Relaxed structures: MoTe2 on MoSi2N4

In the stack, the two sheets are strained by up to about 3% to share a cell.

The stack (Mo22N52Si26Te18), relaxed in r2SCAN+rVV10:
118
Lattice="10.5261 0 0 -5.263 9.1159 0 0 0 28.1581" pbc="T T F"
N 1.619 0.467 7.012
N 9.312 1.169 7.012
N 6.478 1.87 7.013
N 3.644 2.571 7.013
N 0.81 3.273 7.013
N -2.024 3.974 7.013
N 5.667 4.675 7.013
N 2.834 5.376 7.013
N 0 6.077 7.013
N -2.834 6.778 7.013
N 4.858 7.48 7.012
N 2.024 8.181 7.013
N -0.81 8.882 7.013
Si 6.072 0.234 7.499
Si 3.239 0.934 7.499
Si 0.405 1.636 7.499
Si 8.097 2.337 7.499
Si 5.263 3.039 7.499
Si 2.43 3.74 7.499
Si -0.404 4.441 7.5
Si 7.287 5.142 7.499
Si 4.453 5.844 7.499
Si 1.619 6.545 7.5
Si -1.215 7.245 7.5
Si -4.049 7.947 7.499
Si 3.643 8.649 7.499
N 6.073 0.234 9.238
N 3.239 0.935 9.237
N 0.405 1.636 9.238
N 8.097 2.337 9.237
N 5.263 3.039 9.237
N 2.429 3.74 9.237
N -0.404 4.441 9.238
N 7.287 5.142 9.238
N 4.453 5.844 9.237
N 1.619 6.545 9.238
N -1.215 7.245 9.238
N -4.048 7.947 9.238
N 3.644 8.648 9.238
Mo 0 0 10.48
Mo 7.692 0.701 10.48
Mo 4.858 1.402 10.479
Mo 2.024 2.104 10.479
Mo -0.81 2.805 10.48
Mo 6.883 3.506 10.479
Mo 4.049 4.208 10.478
Mo 1.215 4.909 10.479
Mo -1.619 5.61 10.48
Mo 6.073 6.311 10.479
Mo 3.239 7.012 10.479
Mo 0.405 7.714 10.48
Mo -2.429 8.414 10.479
N 6.072 0.234 11.721
N 3.239 0.934 11.72
N 0.405 1.637 11.722
N 8.097 2.337 11.721
N 5.263 3.038 11.718
N 2.429 3.74 11.719
N -0.405 4.442 11.721
N 7.288 5.142 11.72
N 4.453 5.844 11.719
N 1.619 6.545 11.721
N -1.215 7.246 11.722
N -4.048 7.947 11.721
N 3.644 8.648 11.722
Si 6.071 0.233 13.459
Si 3.238 0.935 13.457
Si 0.405 1.638 13.461
Si 8.096 2.337 13.46
Si 5.262 3.038 13.453
Si 2.43 3.742 13.456
Si -0.404 4.442 13.46
Si 7.288 5.141 13.458
Si 4.454 5.843 13.456
Si 1.62 6.546 13.459
Si -1.215 7.245 13.46
Si -4.048 7.947 13.46
Si 3.644 8.649 13.461
N 1.619 0.469 13.944
N 9.311 1.169 13.946
N 6.474 1.869 13.94
N 3.643 2.573 13.936
N 0.812 3.276 13.943
N -2.024 3.972 13.945
N 5.668 4.672 13.937
N 2.837 5.377 13.94
N 0.001 6.078 13.947
N -2.834 6.776 13.946
N 4.86 7.478 13.944
N 2.024 8.181 13.945
N -0.813 8.883 13.945
Te 0.309 2.193 17.552
Te 3.82 2.192 17.556
Te 7.331 2.197 17.553
Te -1.444 5.236 17.552
Te 2.06 5.234 17.554
Te 5.573 5.238 17.555
Te -3.198 8.271 17.552
Te 0.311 8.272 17.552
Te 3.817 8.275 17.552
Mo 0.31 0.169 19.362
Mo 3.819 0.168 19.364
Mo 7.327 0.17 19.363
Mo -1.443 3.209 19.363
Mo 2.064 3.208 19.363
Mo 5.574 3.209 19.363
Mo -3.198 6.248 19.364
Mo 0.309 6.248 19.364
Mo 3.817 6.248 19.363
Te 0.31 2.195 21.172
Te 3.819 2.196 21.172
Te 7.328 2.196 21.172
Te -1.445 5.234 21.172
Te 2.064 5.234 21.172
Te 5.573 5.234 21.172
Te -3.199 8.273 21.172
Te 0.31 8.273 21.172
Te 3.819 8.273 21.172
